Relaxed structures from a DFT study of interstitial Ni at the Si core of the basal 30° Shockley partial in SiC (P63mc)

They can include metastable forms and reference structures, such as a clean host or a free molecule. Learned potentials proposed many of the starting structures, and made any amorphous part.

The defect in the perfect supercell (C448NiSi448), relaxed in r2SCAN:
897
Lattice="18.6574 -20.1532 -1.5388 18.6574 20.1532 1.5388 0 0 12.3107" pbc="T T T"
Si 17.763 -17.633 0
C 17.767 -15.738 0
Si 15.989 -15.115 0
Si 21.321 -15.113 0
C 15.991 -13.226 0
C 21.322 -13.225 0
Si 14.214 -12.596 0
Si 19.545 -12.594 0
Si 24.877 -12.594 0
C 14.215 -10.702 0
C 19.546 -10.7 0
C 24.877 -10.7 0
Si 10.662 -10.08 0
Si 15.992 -10.077 0
Si 21.323 -10.076 0
Si 26.654 -10.077 0
C 10.664 -8.192 -0.001
C 15.993 -8.189 0
C 21.323 -8.188 0
C 26.653 -8.188 0
Si 7.11 -7.564 0
Si 12.441 -7.56 0
Si 17.77 -7.558 0
Si 23.1 -7.557 0
Si 28.43 -7.558 0
C 7.113 -5.672 0
C 12.443 -5.665 0
C 17.771 -5.663 0
C 23.1 -5.663 0
C 28.429 -5.663 0
Si 5.333 -5.052 -0.004
Si 10.667 -5.043 0
Si 15.995 -5.04 0
Si 21.324 -5.039 0
Si 26.653 -5.04 0
Si 31.981 -5.04 0
C 5.338 -3.169 -0.012
C 10.672 -3.154 -0.001
C 15.996 -3.151 0
C 21.324 -3.151 0
C 26.652 -3.151 0
C 31.98 -3.152 0
Si 3.535 -2.548 -0.029
Si 8.897 -2.521 -0.001
Si 14.221 -2.52 0
Si 19.548 -2.52 0
Si 24.876 -2.52 0
Si 30.204 -2.52 0
C 8.912 -0.624 -0.005
C 14.222 -0.625 0
C 19.548 -0.626 0
C 24.875 -0.626 0
C 30.202 -0.626 0
C 35.521 -0.625 -0.004
Si 15.998 -0.002 0
Si 21.324 -0.002 0
Si 26.651 -0.002 0
Si 31.978 -0.001 0
C 18.65 -18.264 1.542
Si 20.423 -17.621 1.55
C 15.101 -15.739 1.539
C 20.43 -15.73 1.542
Si 18.653 -15.111 1.54
C 13.326 -13.228 1.539
C 18.655 -13.224 1.539
C 23.988 -13.225 1.539
Si 16.879 -12.594 1.539
Si 22.211 -12.594 1.539
C 11.55 -10.703 1.539
C 16.88 -10.7 1.539
C 22.211 -10.7 1.539
Si 13.327 -10.078 1.539
Si 18.657 -10.076 1.539
Si 23.988 -10.076 1.539
C 7.999 -8.194 1.539
C 13.328 -8.19 1.539
C 18.658 -8.188 1.539
C 23.988 -8.188 1.539
C 29.318 -8.189 1.539
Si 9.777 -7.564 1.539
Si 15.105 -7.558 1.539
Si 20.435 -7.557 1.539
Si 25.765 -7.558 1.539
C 9.782 -5.672 1.539
C 15.107 -5.664 1.539
C 20.436 -5.663 1.539
C 25.765 -5.663 1.539
C 31.093 -5.664 1.539
Si 8.007 -5.054 1.539
Si 13.331 -5.041 1.539
Si 18.659 -5.039 1.539
Si 23.988 -5.039 1.539
Si 29.317 -5.04 1.539
C 8.023 -3.172 1.539
C 13.333 -3.152 1.539
C 18.66 -3.151 1.539
C 23.988 -3.151 1.539
C 29.316 -3.151 1.539
Si 6.256 -2.548 1.539
Si 11.558 -2.521 1.539
Si 16.884 -2.52 1.539
Si 22.212 -2.52 1.539
Si 27.54 -2.52 1.539
Si 32.868 -2.52 1.539
Ni 4.444 -0.919 1.539
C 0.835 -0.631 1.539
C 6.339 -0.623 1.539
C 11.562 -0.625 1.539
C 16.885 -0.625 1.539
C 22.212 -0.626 1.539
C 27.539 -0.626 1.539
C 32.865 -0.625 1.539
Si 8.04 0.01 1.539
Si 13.336 -0.001 1.539
Si 18.66 -0.002 1.539
Si 23.988 -0.002 1.539
Si 29.315 -0.002 1.539
Si 34.64 -0.001 1.539
Si 2.547 0.058 1.539
C 2.647 1.918 1.539
C 8.011 1.899 1.539
C 13.333 1.888 1.539
C 18.66 1.887 1.539
C 23.988 1.887 1.539
C 29.316 1.887 1.539
C 34.644 1.888 1.539
Si 4.441 2.514 1.539
Si 9.786 2.526 1.539
Si 15.109 2.519 1.539
Si 20.436 2.518 1.539
Si 25.764 2.518 1.539
Si 31.092 2.518 1.539
C 4.441 4.412 1.539
C 9.78 4.419 1.539
C 15.107 4.413 1.539
C 20.435 4.412 1.539
C 25.765 4.412 1.539
C 31.094 4.413 1.539
Si 8.002 5.044 1.539
Si 13.33 5.038 1.539
Si 18.659 5.036 1.539
Si 23.988 5.035 1.539
Si 29.317 5.036 1.539
C 7.998 6.931 1.539
C 13.328 6.926 1.539
C 18.658 6.924 1.539
C 23.988 6.924 1.539
C 29.318 6.925 1.539
Si 11.551 7.558 1.539
Si 16.881 7.556 1.539
Si 22.211 7.554 1.539
Si 27.541 7.555 1.539
C 16.88 9.45 1.539
C 22.211 9.448 1.539
C 27.543 9.449 1.538
C 11.55 9.452 1.539
Si 13.327 10.075 1.539
Si 18.656 10.072 1.539
Si 23.988 10.072 1.539
C 13.326 11.964 1.539
C 18.655 11.96 1.539
C 23.988 11.96 1.538
Si 15.102 12.594 1.539
Si 20.432 12.588 1.538
C 15.101 14.489 1.539
C 20.43 14.481 1.536
Si 18.654 15.11 1.537
C 18.65 17.001 1.536
Si 16.873 17.632 1.537
Si 17.761 -17.632 3.08
C 17.765 -15.737 3.078
Si 15.988 -15.114 3.078
Si 21.319 -15.108 3.081
C 15.99 -13.226 3.078
C 21.321 -13.221 3.079
Si 14.214 -12.596 3.078
Si 19.544 -12.593 3.078
Si 24.877 -12.594 3.078
C 14.215 -10.702 3.078
C 19.545 -10.699 3.078
C 24.877 -10.7 3.078
Si 10.662 -10.08 3.078
Si 15.992 -10.077 3.078
Si 21.323 -10.076 3.078
Si 26.654 -10.076 3.078
C 10.664 -8.192 3.079
C 15.993 -8.189 3.078
C 21.323 -8.188 3.078
C 26.653 -8.188 3.078
Si 7.11 -7.564 3.078
Si 12.441 -7.56 3.078
Si 17.77 -7.558 3.078
Si 23.1 -7.557 3.078
Si 28.43 -7.558 3.078
C 7.113 -5.672 3.078
C 12.443 -5.665 3.078
C 17.771 -5.663 3.078
C 23.1 -5.663 3.078
C 28.429 -5.663 3.078
Si 5.333 -5.052 3.082
Si 10.667 -5.043 3.078
Si 15.995 -5.04 3.078
Si 21.324 -5.039 3.078
Si 26.653 -5.039 3.078
Si 31.981 -5.04 3.078
C 5.338 -3.169 3.09
C 10.672 -3.154 3.079
C 15.996 -3.151 3.078
C 21.324 -3.151 3.078
C 26.652 -3.151 3.078
C 31.98 -3.152 3.078
Si 3.535 -2.548 3.107
Si 8.897 -2.521 3.079
Si 14.221 -2.52 3.078
Si 19.548 -2.52 3.078
Si 24.876 -2.52 3.078
Si 30.204 -2.52 3.078
C 8.911 -0.624 3.083
C 14.222 -0.625 3.078
C 19.548 -0.626 3.078
C 24.875 -0.626 3.078
C 30.202 -0.626 3.078
C 35.521 -0.625 3.082
Si 10.68 -0.001 3.081
Si 15.998 -0.002 3.078
Si 21.324 -0.002 3.078
Si 26.651 -0.002 3.078
Si 31.978 -0.001 3.078
Si 37.292 -0.002 3.092
C 5.339 1.919 3.092
C 10.671 1.89 3.079
C 15.996 1.887 3.078
C 21.324 1.887 3.078
C 26.652 1.887 3.078
C 31.98 1.887 3.078
Si 7.123 2.532 3.079
Si 12.446 2.52 3.079
Si 17.772 2.518 3.078
Si 23.1 2.518 3.078
Si 28.428 2.518 3.078
Si 33.756 2.519 3.078
C 7.113 4.423 3.078
C 12.443 4.415 3.078
C 17.771 4.412 3.078
C 23.1 4.412 3.078
C 28.429 4.412 3.078
Si 5.331 5.04 3.078
Si 10.666 5.04 3.079
Si 15.994 5.037 3.078
Si 21.323 5.035 3.078
Si 26.653 5.036 3.078
Si 31.982 5.037 3.078
C 10.663 6.928 3.078
C 15.993 6.925 3.078
C 21.323 6.924 3.078
C 26.653 6.924 3.078
Si 8.886 7.56 3.078
Si 14.216 7.557 3.078
Si 19.546 7.555 3.078
Si 24.876 7.555 3.078
Si 30.206 7.556 3.078
C 19.545 9.449 3.078
C 24.877 9.448 3.078
C 8.885 9.454 3.078
C 14.215 9.451 3.078
Si 10.662 10.076 3.078
Si 15.992 10.074 3.078
Si 21.323 10.072 3.078
Si 26.654 10.072 3.078
C 15.991 11.963 3.078
C 21.322 11.959 3.078
Si 12.437 12.595 3.078
Si 17.768 12.593 3.078
Si 23.099 12.591 3.078
C 17.766 14.488 3.078
C 23.099 14.485 3.078
Si 15.989 15.113 3.078
Si 21.316 15.101 3.078
C 15.987 17.002 3.078
C 21.305 16.984 3.078
Si 19.536 17.624 3.078
C 3.494 -0.624 3.177
Si 5.39 0.06 3.176
C 18.649 -18.263 4.619
Si 20.425 -17.626 4.621
C 15.1 -15.739 4.617
C 20.429 -15.732 4.619
Si 18.653 -15.112 4.617
C 13.325 -13.227 4.617
C 18.655 -13.224 4.617
C 23.989 -13.223 4.617
Si 16.879 -12.594 4.617
Si 22.211 -12.592 4.617
C 11.55 -10.703 4.617
C 16.88 -10.7 4.617
C 22.211 -10.698 4.617
Si 13.327 -10.078 4.617
Si 18.657 -10.076 4.617
Si 23.988 -10.076 4.617
C 7.998 -8.192 4.618
C 13.328 -8.19 4.617
C 18.658 -8.188 4.617
C 23.988 -8.188 4.617
C 29.318 -8.189 4.617
Si 9.775 -7.56 4.617
Si 15.105 -7.558 4.617
Si 20.435 -7.557 4.617
Si 25.765 -7.557 4.617
C 9.777 -5.665 4.617
C 15.107 -5.664 4.617
C 20.436 -5.663 4.617
C 25.765 -5.663 4.617
C 31.093 -5.664 4.616
Si 7.999 -5.042 4.616
Si 13.331 -5.04 4.617
Si 18.659 -5.039 4.617
Si 23.988 -5.039 4.617
Si 29.317 -5.04 4.616
C 8.003 -3.152 4.617
C 13.333 -3.152 4.617
C 18.66 -3.151 4.617
C 23.988 -3.151 4.617
C 29.316 -3.151 4.616
Si 6.224 -2.529 4.621
Si 11.558 -2.521 4.618
Si 16.884 -2.52 4.617
Si 22.212 -2.52 4.617
Si 27.54 -2.52 4.616
Si 32.866 -2.521 4.617
C 0.868 -0.624 4.631
C 11.564 -0.625 4.62
C 16.885 -0.625 4.617
C 22.212 -0.626 4.616
C 27.539 -0.626 4.616
C 32.863 -0.626 4.618
Si 2.641 0.011 4.647
Si 8.021 -0.002 4.623
Si 13.337 -0.001 4.618
Si 18.661 -0.002 4.617
Si 23.988 -0.002 4.616
Si 29.315 -0.002 4.616
Si 34.637 -0.001 4.62
C 2.657 1.9 4.625
C 8.003 1.889 4.618
C 13.333 1.888 4.617
C 18.66 1.887 4.617
C 23.988 1.887 4.617
C 29.316 1.887 4.617
C 34.642 1.888 4.618
Si 4.434 2.533 4.628
Si 9.781 2.52 4.617
Si 15.109 2.519 4.617
Si 20.436 2.518 4.617
Si 25.764 2.518 4.617
Si 31.092 2.519 4.617
C 4.439 4.423 4.62
C 9.776 4.415 4.617
C 15.107 4.413 4.617
C 20.435 4.412 4.617
C 25.765 4.412 4.617
C 31.094 4.413 4.617
Si 7.999 5.041 4.618
Si 13.33 5.038 4.617
Si 18.659 5.036 4.617
Si 23.988 5.035 4.617
Si 29.317 5.037 4.617
C 7.998 6.929 4.617
C 13.328 6.926 4.617
C 18.658 6.924 4.617
C 23.988 6.924 4.617
C 29.318 6.925 4.617
Si 11.551 7.558 4.617
Si 16.881 7.556 4.617
Si 22.211 7.554 4.617
Si 27.541 7.555 4.617
C 16.88 9.45 4.617
C 22.211 9.448 4.617
C 27.542 9.449 4.617
C 11.55 9.452 4.617
Si 13.327 10.075 4.617
Si 18.656 10.072 4.617
Si 23.988 10.072 4.617
C 13.326 11.964 4.617
C 18.655 11.96 4.617
C 23.988 11.96 4.617
Si 15.102 12.594 4.617
Si 20.432 12.588 4.618
C 15.101 14.489 4.617
C 20.43 14.481 4.62
Si 18.654 15.11 4.618
C 18.65 17.001 4.62
Si 16.873 17.632 4.619
C 6.247 -0.631 4.656
Si 17.76 -17.631 6.155
C 17.764 -15.736 6.155
Si 15.988 -15.114 6.155
Si 21.32 -15.11 6.155
C 15.99 -13.226 6.155
C 21.322 -13.222 6.155
Si 14.214 -12.596 6.156
Si 19.545 -12.593 6.155
Si 24.878 -12.593 6.155
C 14.215 -10.701 6.156
C 19.546 -10.699 6.155
C 24.877 -10.699 6.155
Si 10.662 -10.079 6.156
Si 15.992 -10.077 6.155
Si 21.323 -10.075 6.155
Si 26.654 -10.076 6.155
C 10.663 -8.19 6.156
C 15.993 -8.189 6.155
C 21.323 -8.188 6.155
C 26.653 -8.188 6.155
Si 7.108 -7.56 6.155
Si 12.44 -7.559 6.156
Si 17.77 -7.557 6.155
Si 23.1 -7.557 6.155
Si 28.43 -7.558 6.155
C 7.108 -5.664 6.155
C 12.441 -5.664 6.156
C 17.771 -5.663 6.155
C 23.1 -5.663 6.155
C 28.429 -5.663 6.155
Si 5.328 -5.043 6.156
Si 10.665 -5.041 6.156
Si 15.995 -5.04 6.156
Si 21.324 -5.039 6.155
Si 26.653 -5.039 6.155
Si 31.981 -5.04 6.155
C 5.328 -3.152 6.158
C 10.668 -3.152 6.156
C 15.997 -3.151 6.156
C 21.324 -3.151 6.155
C 26.652 -3.151 6.155
C 31.979 -3.152 6.156
Si 3.548 -2.522 6.16
Si 8.891 -2.521 6.156
Si 14.221 -2.52 6.156
Si 19.548 -2.52 6.155
Si 24.876 -2.52 6.155
Si 30.203 -2.52 6.155
C 3.546 -0.624 6.168
C 8.9 -0.625 6.161
C 14.224 -0.626 6.156
C 19.549 -0.626 6.155
C 24.875 -0.626 6.155
C 30.201 -0.626 6.155
C 35.523 -0.625 6.159
Si 5.326 -0.002 6.17
Si 10.674 -0.001 6.158
Si 15.999 -0.002 6.156
Si 21.324 -0.002 6.155
Si 26.651 -0.002 6.155
Si 31.976 -0.001 6.156
Si 37.297 0 6.162
C 5.329 1.889 6.158
C 10.668 1.888 6.156
C 15.997 1.887 6.156
C 21.324 1.887 6.155
C 26.652 1.887 6.155
C 31.979 1.888 6.155
Si 7.109 2.519 6.156
Si 12.444 2.519 6.156
Si 17.773 2.518 6.155
Si 23.1 2.518 6.155
Si 28.428 2.518 6.155
Si 33.755 2.52 6.156
C 7.108 4.415 6.155
C 12.441 4.414 6.156
C 17.771 4.412 6.155
C 23.1 4.412 6.155
C 28.429 4.412 6.155
Si 5.331 5.042 6.157
Si 10.664 5.038 6.156
Si 15.994 5.037 6.156
Si 21.324 5.035 6.155
Si 26.653 5.036 6.155
Si 31.981 5.037 6.155
C 10.663 6.927 6.156
C 15.993 6.925 6.155
C 21.323 6.923 6.155
C 26.653 6.924 6.156
Si 8.886 7.559 6.156
Si 14.216 7.557 6.156
Si 19.546 7.555 6.155
Si 24.876 7.555 6.155
Si 30.206 7.556 6.156
C 19.545 9.448 6.155
C 24.877 9.449 6.155
C 8.885 9.453 6.156
C 14.215 9.451 6.155
Si 10.662 10.076 6.156
Si 15.992 10.074 6.155
Si 21.322 10.071 6.156
Si 26.654 10.073 6.156
C 15.99 11.962 6.155
C 21.321 11.958 6.156
Si 12.437 12.595 6.155
Si 17.767 12.592 6.156
Si 23.099 12.588 6.157
C 17.765 14.487 6.156
C 23.096 14.481 6.158
Si 15.988 15.112 6.156
Si 21.316 15.098 6.162
C 15.985 17.001 6.157
C 21.307 16.98 6.175
Si 19.536 17.632 6.162
C 18.649 -18.263 7.692
Si 20.425 -17.626 7.69
C 15.1 -15.739 7.694
C 20.429 -15.732 7.692
Si 18.653 -15.112 7.693
C 13.325 -13.227 7.694
C 18.655 -13.224 7.694
C 23.989 -13.223 7.693
Si 16.879 -12.594 7.694
Si 22.211 -12.592 7.694
C 11.55 -10.702 7.694
C 16.88 -10.7 7.694
C 22.211 -10.698 7.694
Si 13.327 -10.078 7.694
Si 18.657 -10.076 7.694
Si 23.988 -10.076 7.694
C 7.997 -8.19 7.694
C 13.328 -8.19 7.694
C 18.658 -8.188 7.694
C 23.988 -8.188 7.694
C 29.318 -8.189 7.694
Si 9.774 -7.559 7.694
Si 15.105 -7.558 7.694
Si 20.435 -7.557 7.694
Si 25.765 -7.557 7.694
C 9.775 -5.664 7.694
C 15.107 -5.664 7.694
C 20.436 -5.663 7.694
C 25.765 -5.663 7.694
C 31.093 -5.664 7.694
Si 7.997 -5.04 7.694
Si 13.33 -5.04 7.694
Si 18.659 -5.039 7.694
Si 23.988 -5.039 7.694
Si 29.317 -5.04 7.694
C 7.999 -3.151 7.694
C 13.333 -3.152 7.694
C 18.66 -3.151 7.694
C 23.988 -3.151 7.694
C 29.315 -3.151 7.694
Si 6.22 -2.521 7.694
Si 11.557 -2.521 7.694
Si 16.885 -2.52 7.694
Si 22.212 -2.52 7.694
Si 27.539 -2.52 7.694
Si 32.865 -2.521 7.694
C 0.878 -0.625 7.694
C 6.224 -0.625 7.694
C 11.562 -0.626 7.694
C 16.886 -0.626 7.694
C 22.212 -0.626 7.694
C 27.538 -0.626 7.694
C 32.861 -0.626 7.694
Si 2.656 0 7.694
Si 8.003 -0.001 7.694
Si 13.336 -0.001 7.694
Si 18.661 -0.002 7.694
Si 23.988 -0.002 7.694
Si 29.314 -0.002 7.694
Si 34.636 -0.001 7.694
C 2.659 1.892 7.694
C 7.999 1.888 7.694
C 13.333 1.887 7.694
C 18.66 1.887 7.694
C 23.988 1.886 7.694
C 29.315 1.887 7.694
C 34.641 1.889 7.694
Si 4.438 2.522 7.694
Si 9.777 2.519 7.694
Si 15.108 2.519 7.694
Si 20.436 2.518 7.694
Si 25.764 2.518 7.694
Si 31.091 2.519 7.694
C 4.44 4.418 7.694
C 9.775 4.414 7.694
C 15.106 4.413 7.694
C 20.436 4.412 7.694
C 25.765 4.412 7.694
C 31.093 4.413 7.694
Si 7.997 5.038 7.694
Si 13.33 5.037 7.694
Si 18.659 5.036 7.694
Si 23.988 5.035 7.694
Si 29.317 5.037 7.694
C 7.997 6.927 7.694
C 13.328 6.926 7.694
C 18.658 6.924 7.694
C 23.988 6.924 7.694
C 29.318 6.925 7.694
Si 11.551 7.558 7.694
Si 16.881 7.555 7.694
Si 22.212 7.554 7.694
Si 27.541 7.555 7.694
C 16.88 9.45 7.694
C 22.212 9.448 7.694
C 27.542 9.45 7.695
C 11.55 9.452 7.694
Si 13.326 10.075 7.694
Si 18.656 10.072 7.694
Si 23.988 10.072 7.695
C 13.325 11.963 7.694
C 18.654 11.959 7.694
C 23.989 11.96 7.695
Si 15.102 12.594 7.694
Si 20.431 12.587 7.696
C 15.1 14.488 7.694
C 20.427 14.479 7.698
Si 18.652 15.109 7.696
C 18.648 16.998 7.697
Si 16.872 17.632 7.696
Si 17.761 -17.632 9.23
C 17.765 -15.737 9.232
Si 15.988 -15.114 9.233
Si 21.319 -15.108 9.23
C 15.99 -13.226 9.233
C 21.321 -13.221 9.232
Si 14.214 -12.596 9.233
Si 19.544 -12.593 9.233
Si 24.877 -12.594 9.233
C 14.215 -10.702 9.233
C 19.545 -10.699 9.233
C 24.877 -10.7 9.233
Si 10.662 -10.079 9.233
Si 15.992 -10.077 9.233
Si 21.323 -10.076 9.233
Si 26.654 -10.077 9.233
C 10.663 -8.19 9.233
C 15.993 -8.189 9.233
C 21.323 -8.188 9.233
C 26.653 -8.188 9.233
Si 7.108 -7.56 9.233
Si 12.44 -7.559 9.233
Si 17.77 -7.558 9.233
Si 23.1 -7.557 9.233
Si 28.43 -7.558 9.233
C 7.108 -5.664 9.233
C 12.441 -5.664 9.233
C 17.771 -5.663 9.233
C 23.1 -5.663 9.233
C 28.429 -5.663 9.233
Si 5.328 -5.043 9.233
Si 10.665 -5.041 9.233
Si 15.995 -5.04 9.233
Si 21.324 -5.039 9.233
Si 26.653 -5.039 9.233
Si 31.981 -5.04 9.233
C 5.328 -3.152 9.231
C 10.668 -3.152 9.232
C 15.997 -3.151 9.233
C 21.324 -3.151 9.233
C 26.652 -3.151 9.233
C 31.979 -3.152 9.233
Si 3.548 -2.522 9.228
Si 8.891 -2.521 9.232
Si 14.221 -2.52 9.233
Si 19.548 -2.52 9.233
Si 24.876 -2.52 9.233
Si 30.203 -2.52 9.233
C 3.546 -0.624 9.22
C 8.9 -0.625 9.228
C 14.224 -0.626 9.232
C 19.549 -0.626 9.233
C 24.875 -0.626 9.233
C 30.201 -0.626 9.233
C 35.523 -0.625 9.23
Si 5.326 -0.002 9.218
Si 10.674 -0.001 9.23
Si 15.999 -0.002 9.233
Si 21.324 -0.002 9.233
Si 26.651 -0.002 9.233
Si 31.976 -0.001 9.233
Si 37.297 0 9.227
C 5.329 1.889 9.231
C 10.668 1.888 9.232
C 15.997 1.887 9.233
C 21.324 1.887 9.233
C 26.652 1.887 9.233
C 31.979 1.888 9.233
Si 7.109 2.519 9.233
Si 12.444 2.519 9.233
Si 17.773 2.518 9.233
Si 23.1 2.517 9.233
Si 28.428 2.518 9.233
Si 33.755 2.52 9.233
C 7.108 4.415 9.233
C 12.441 4.414 9.233
C 17.771 4.412 9.233
C 23.1 4.412 9.233
C 28.429 4.412 9.233
Si 5.331 5.042 9.232
Si 10.664 5.038 9.233
Si 15.994 5.037 9.233
Si 21.324 5.035 9.233
Si 26.653 5.036 9.233
Si 31.981 5.038 9.233
C 10.663 6.927 9.233
C 15.993 6.925 9.233
C 21.323 6.923 9.233
C 26.653 6.924 9.233
Si 8.886 7.559 9.232
Si 14.216 7.557 9.233
Si 19.546 7.554 9.233
Si 24.877 7.555 9.233
Si 30.206 7.556 9.233
C 19.545 9.448 9.233
C 24.877 9.449 9.233
C 8.885 9.453 9.233
C 14.215 9.451 9.233
Si 10.661 10.076 9.233
Si 15.991 10.074 9.233
Si 21.323 10.07 9.233
Si 26.654 10.074 9.233
C 15.989 11.962 9.233
C 21.322 11.958 9.233
Si 12.437 12.595 9.233
Si 17.766 12.591 9.233
Si 23.099 12.591 9.233
C 17.763 14.486 9.233
C 23.097 14.486 9.233
Si 15.987 15.111 9.233
Si 21.318 15.108 9.233
C 15.984 17 9.233
C 21.316 16.997 9.233
Si 19.538 17.631 9.233
C 6.247 -0.631 10.733
Si 2.641 0.011 10.741
C 18.65 -18.264 10.769
Si 20.423 -17.621 10.761
C 15.101 -15.739 10.772
C 20.43 -15.73 10.769
Si 18.653 -15.111 10.771
C 13.326 -13.228 10.772
C 18.655 -13.224 10.772
C 23.988 -13.225 10.772
Si 16.879 -12.594 10.772
Si 22.211 -12.594 10.772
C 11.55 -10.703 10.771
C 16.88 -10.7 10.772
C 22.211 -10.7 10.772
Si 13.327 -10.078 10.772
Si 18.657 -10.076 10.772
Si 23.988 -10.076 10.772
C 7.998 -8.192 10.771
C 13.328 -8.19 10.772
C 18.658 -8.188 10.772
C 23.988 -8.188 10.772
C 29.318 -8.189 10.772
Si 9.774 -7.56 10.772
Si 15.105 -7.558 10.772
Si 20.435 -7.557 10.772
Si 25.765 -7.558 10.772
C 9.776 -5.665 10.772
C 15.107 -5.664 10.772
C 20.436 -5.663 10.772
C 25.765 -5.663 10.772
C 31.093 -5.664 10.772
Si 7.999 -5.042 10.772
Si 13.331 -5.04 10.772
Si 18.659 -5.039 10.772
Si 23.988 -5.039 10.772
Si 29.317 -5.04 10.772
C 8.003 -3.152 10.771
C 13.334 -3.152 10.771
C 18.66 -3.151 10.772
C 23.988 -3.151 10.772
C 29.316 -3.151 10.772
Si 6.224 -2.529 10.768
Si 11.558 -2.521 10.771
Si 16.884 -2.52 10.772
Si 22.212 -2.52 10.772
Si 27.54 -2.52 10.772
Si 32.866 -2.521 10.771
C 0.868 -0.624 10.758
C 11.564 -0.625 10.768
C 16.885 -0.626 10.772
C 22.212 -0.626 10.772
C 27.539 -0.626 10.772
C 32.863 -0.626 10.771
Si 8.022 -0.002 10.766
Si 13.337 -0.001 10.77
Si 18.661 -0.002 10.772
Si 23.988 -0.002 10.772
Si 29.315 -0.002 10.772
Si 34.637 -0.001 10.768
C 2.657 1.9 10.764
C 8.003 1.889 10.771
C 13.333 1.888 10.771
C 18.66 1.887 10.772
C 23.988 1.887 10.772
C 29.316 1.887 10.772
C 34.642 1.888 10.771
Si 4.434 2.533 10.761
Si 9.781 2.52 10.771
Si 15.109 2.519 10.771
Si 20.436 2.518 10.772
Si 25.764 2.518 10.772
Si 31.092 2.519 10.772
C 4.439 4.423 10.768
C 9.776 4.415 10.772
C 15.107 4.413 10.772
C 20.435 4.412 10.772
C 25.765 4.412 10.772
C 31.093 4.413 10.772
Si 7.999 5.042 10.771
Si 13.33 5.038 10.772
Si 18.659 5.036 10.772
Si 23.988 5.035 10.772
Si 29.317 5.037 10.772
C 7.998 6.929 10.771
C 13.328 6.926 10.772
C 18.658 6.924 10.772
C 23.988 6.924 10.772
C 29.318 6.925 10.772
Si 11.551 7.558 10.771
Si 16.881 7.555 10.772
Si 22.212 7.554 10.772
Si 27.541 7.555 10.772
C 16.88 9.45 10.772
C 22.212 9.448 10.772
C 27.542 9.45 10.772
C 11.55 9.452 10.772
Si 13.326 10.075 10.772
Si 18.656 10.072 10.772
Si 23.988 10.072 10.772
C 13.325 11.963 10.772
C 18.654 11.959 10.772
C 23.989 11.96 10.771
Si 15.102 12.594 10.772
Si 20.431 12.587 10.77
C 15.1 14.488 10.772
C 20.427 14.479 10.768
Si 18.652 15.109 10.77
C 18.648 16.998 10.769
Si 16.872 17.632 10.77
C 3.494 -0.624 12.211
Si 5.39 0.06 12.212
Si 10.68 -0.001 12.307
Si 37.292 -0.002 12.296
C 5.34 1.919 12.297
C 10.671 1.89 12.31
C 15.996 1.887 12.311
C 21.324 1.887 12.311
C 26.652 1.887 12.311
C 31.98 1.887 12.311
Si 7.123 2.532 12.31
Si 12.446 2.52 12.31
Si 17.772 2.518 12.311
Si 23.1 2.518 12.311
Si 28.428 2.518 12.311
Si 33.756 2.519 12.31
C 7.113 4.423 12.311
C 12.443 4.415 12.31
C 17.771 4.412 12.311
C 23.1 4.412 12.311
C 28.429 4.412 12.311
Si 5.331 5.04 12.31
Si 10.666 5.04 12.31
Si 15.994 5.037 12.311
Si 21.323 5.035 12.311
Si 26.653 5.036 12.311
Si 31.982 5.037 12.311
C 10.663 6.928 12.31
C 15.993 6.925 12.311
C 21.323 6.923 12.311
C 26.653 6.924 12.311
Si 8.886 7.56 12.31
Si 14.216 7.557 12.311
Si 19.546 7.555 12.311
Si 24.876 7.555 12.311
Si 30.206 7.556 12.311
C 19.545 9.448 12.311
C 24.877 9.449 12.311
C 8.885 9.454 12.31
C 14.215 9.451 12.311
Si 10.662 10.076 12.311
Si 15.991 10.074 12.311
Si 21.322 10.071 12.31
Si 26.654 10.073 12.31
C 15.99 11.962 12.311
C 21.321 11.958 12.31
Si 12.437 12.595 12.311
Si 17.767 12.592 12.31
Si 23.099 12.588 12.309
C 17.765 14.487 12.31
C 23.096 14.481 12.308
Si 15.988 15.112 12.31
Si 21.316 15.098 12.304
C 15.985 17.001 12.31
C 21.307 16.98 12.292
Si 19.536 17.632 12.305
